Relaxed point defects in FeSi2 (P4/mmm)

Each is one defect in a periodic cell, named by the atoms that it adds and removes. Nearby atoms may have rearranged, and its site needn't be the most stable one. Unless it was free, the lattice is the bulk crystal's, which may come from another functional.

Ru in place of one Fe atom (Fe17RuSi36, net moment 3 μB), relaxed in r2SCAN:
54
Lattice="0 8.0512 -5.1016 8.0512 0 -5.1016 0 -8.0512 -5.1016" pbc="T T T"
Si 6.707 -4.018 -11.583
Si 4.033 -1.344 -11.583
Si 6.709 -1.342 -11.584
Si 4.033 1.344 -11.583
Si 6.709 1.342 -11.584
Si 6.707 4.018 -11.583
Fe 5.385 -2.666 -10.203
Fe 2.711 0 -10.203
Fe 5.381 0 -10.203
Fe 5.385 2.666 -10.203
Si 6.652 -6.652 -8.807
Si 4.026 -4.026 -8.82
Si 6.707 -4.018 -8.823
Si 1.399 -1.399 -8.807
Si 4.033 -1.344 -8.823
Si 6.709 -1.342 -8.822
Si 4.033 1.344 -8.823
Si 6.709 1.342 -8.822
Si 1.399 1.399 -8.807
Si 4.026 4.026 -8.82
Si 6.707 4.018 -8.823
Si 6.652 6.652 -8.807
Si 1.399 -6.652 -6.498
Si 1.344 -4.018 -6.482
Si 4.026 -4.026 -6.485
Si 6.652 -1.399 -6.498
Si 1.342 -1.342 -6.483
Si 4.018 -1.344 -6.482
Si 1.342 1.342 -6.483
Si 4.018 1.344 -6.482
Si 6.652 1.399 -6.498
Si 1.344 4.018 -6.482
Si 4.026 4.026 -6.485
Si 1.399 6.652 -6.498
Fe 0 -5.34 -5.102
Fe 2.71 -5.341 -5.102
Fe 0 -2.67 -5.102
Fe 2.666 -2.666 -5.102
Fe 5.341 -2.71 -5.102
Fe 0 0 -5.102
Fe 2.67 0 -5.102
Fe 5.34 0 -5.102
Fe 0 2.67 -5.102
Fe 2.666 2.666 -5.102
Fe 5.341 2.71 -5.102
Fe 0 5.34 -5.102
Fe 2.71 5.341 -5.102
Si 1.344 -4.018 -3.721
Si 1.342 -1.342 -3.72
Si 4.018 -1.344 -3.721
Si 1.342 1.342 -3.72
Si 4.018 1.344 -3.721
Si 1.344 4.018 -3.721
Ru 0 0 0
